Relaxed crystal structures

Cs2Mn3Te4 (Ibam), relaxed in r2SCAN:
{"group": "Ibam", "cell": {"a": 6.469, "b": 12.835, "c": 15.618}, "sites": [["Cs", "8j", 0.2371, 0.1229, 0], ["Mn", "4b", 0.5, 0, 0.25], ["Mn", "8g", 0, 0.2436, 0.25], ["Te", "16k", 0.2349, 0.3705, 0.1496]]}

KMn3AsTe2 (Immm), relaxed in r2SCAN:
{"group": "Immm", "cell": {"a": 4.302, "b": 12.871, "c": 14.774}, "sites": [["K", "4g", 0, 0.344, 0], ["Mn", "4j", 0.5, 0, 0.2619], ["Mn", "8l", 0, 0.1596, 0.255], ["As", "4i", 0, 0, 0.3542], ["Te", "8l", 0, 0.335, 0.3591]]}

NaMn3AsTe2 (P21/m), relaxed in r2SCAN:
{"group": "P2_1/m", "cell": {"a": 12.852, "b": 4.301, "c": 9.694, "beta": 134.02}, "sites": [["Na", "2e", 0.1024, 0.75, 0.4466], ["Mn", "2e", 0.755, 0.75, 0.0073], ["Mn", "2e", 0.9129, 0.25, -0.0003], ["Mn", "2e", 0.5908, 0.25, 0.0041], ["As", "2e", 0.8597, 0.25, 0.2055], ["Te", "2e", 0.2069, 0.25, 0.2412], ["Te", "2e", 0.5415, 0.25, 0.2364]]}

KCuMnTe2 (P4/nmm), relaxed in r2SCAN:
{"group": "P4/nmm", "origin": 1, "cell": {"a": 4.328, "c": 15.04}, "sites": [["Mn", "2a", 0, 0, 0], ["Cu", "2b", 0, 0, 0.5], ["Te", "2c", 0, 0.5, 0.1105], ["Te", "2c", 0, 0.5, 0.3982], ["K", "2c", 0, 0.5, 0.7094]]}

LiMn3AsTe2 (P21/m), relaxed in r2SCAN:
{"group": "P2_1/m", "cell": {"a": 13.014, "b": 4.275, "c": 7.982, "beta": 126.6}, "sites": [["Li", "2e", 0.9061, 0.75, 0.4822], ["Mn", "2e", 0.7538, 0.75, 0.0094], ["Mn", "2e", 0.9157, 0.25, 0.0061], ["Mn", "2e", 0.5931, 0.25, 0.0137], ["As", "2e", 0.8378, 0.25, 0.2303], ["Te", "2e", 0.1773, 0.25, 0.2576], ["Te", "2e", 0.5062, 0.25, 0.2513]]}

KMn3AsTe2 (C2/m), relaxed in r2SCAN:
{"group": "C2/m", "cell": {"a": 15.192, "b": 4.295, "c": 13.003, "beta": 104.65}, "sites": [["K", "4i", -0.0017, 0.5, 0.1462], ["Mn", "4i", 0.2406, 0.5, 0.0701], ["Mn", "4i", 0.2559, 0.5, 0.415], ["Mn", "4i", 0.2557, 0.5, 0.7675], ["As", "4i", 0.1471, 0, 0.0476], ["Te", "4i", 0.1408, 0, 0.3807], ["Te", "4i", 0.1405, 0, 0.7237]]}
